Relaxed point defects in MgIrO4 (P2/c)

Each is one defect in a periodic cell, named by the atoms that it adds and removes. Nearby atoms may have rearranged, and its site needn't be the most stable one. Unless it was free, the lattice is the bulk crystal's, which may come from another functional.

One O vacancy (Ir16Mg16O63, net moment 0.3 μB), relaxed in PBEsol:
95
Lattice="-8.9461 -5.6324 0.027 8.9461 -5.6324 -0.027 8.5686 22.5296 10.2347" pbc="T T T"
O -1.012 -6.217 0.344
O 3.51 -6.193 0.31
O -1.012 -0.728 0.284
O -5.494 -6.223 0.359
O -1.191 -3.516 0.538
O 3.321 -3.5 0.516
O 7.774 -3.493 0.543
O -5.819 -3.537 0.647
Mg 2.285 -7.423 1.242
Ir -0.204 0.732 1.204
Ir -4.584 -4.759 1.324
Ir -0.053 -4.762 1.29
Ir 4.453 -4.748 1.272
Mg -2.327 -1.987 1.33
Mg 2.183 -1.941 1.281
Mg 6.638 -1.9 1.279
O 1.08 -3.515 2.049
O 5.573 -3.501 2.041
O 5.493 2.117 2.061
O -3.576 -0.598 2.245
O 0.869 -0.57 2.216
O 5.342 -0.586 2.221
O 9.843 -0.629 2.18
O -5.562 0.629 2.907
O 3.329 0.63 2.928
O 7.857 0.622 2.885
O -1.053 0.665 2.942
O 3.193 -2.078 3.086
O -1.275 3.539 3.082
O 3.167 3.528 3.061
O 7.657 3.563 3.083
Mg 6.567 1.969 3.838
Ir -0.132 4.78 3.843
Ir 4.315 4.797 3.838
Ir 8.813 4.81 3.837
Mg 2.098 7.602 3.843
Ir 4.324 -0.832 3.854
Mg -2.379 1.97 3.867
Mg 2.234 1.96 4.007
O -3.491 3.54 4.622
O 1 3.497 4.573
O 5.435 3.539 4.598
O 9.948 3.553 4.574
O 5.28 0.627 4.786
O 0.812 6.244 4.787
O 5.268 6.253 4.784
O 9.778 6.268 4.768
O -1.172 5.023 5.46
O 3.274 5.04 5.454
O 7.774 5.028 5.459
O 3.295 10.679 5.483
O 7.589 7.736 5.631
O 3.099 7.753 5.645
O -1.364 7.751 5.659
O 12.109 7.795 5.699
Mg 6.474 3.703 6.399
Ir -0.233 6.495 6.405
Ir 4.223 6.498 6.406
Ir 8.723 6.495 6.398
Mg 2.005 9.323 6.423
Mg 6.477 9.309 6.377
Mg 10.951 9.331 6.391
Ir 4.275 12.125 6.431
O 0.887 7.746 7.18
O 5.359 7.742 7.157
O 9.854 7.744 7.153
O 5.412 13.375 7.172
O 5.212 10.646 7.349
O 9.671 10.65 7.295
O 14.123 10.673 7.333
O 0.723 10.666 7.379
O -1.273 11.886 8.038
O 3.232 11.892 8.042
O 7.668 11.863 7.995
O 12.12 11.9 7.997
O 7.507 9.126 8.136
O 3.02 14.815 8.222
O 7.501 14.805 8.204
O 11.971 14.805 8.209
Ir 8.632 10.376 8.898
Ir 13.12 16.057 8.942
Mg 1.929 13.221 8.979
Mg 10.817 13.235 8.982
Mg 6.388 13.255 8.959
Ir 4.131 16.076 8.979
Ir 8.616 16.063 8.969
Mg 6.376 18.857 8.961
O 0.827 14.792 9.722
O 5.276 14.834 9.735
O 14.248 14.81 9.708
O 9.733 14.811 9.773
O 9.507 11.861 9.862
O 9.561 17.532 9.906
O 14.076 17.534 9.892
O 5.024 17.569 9.926
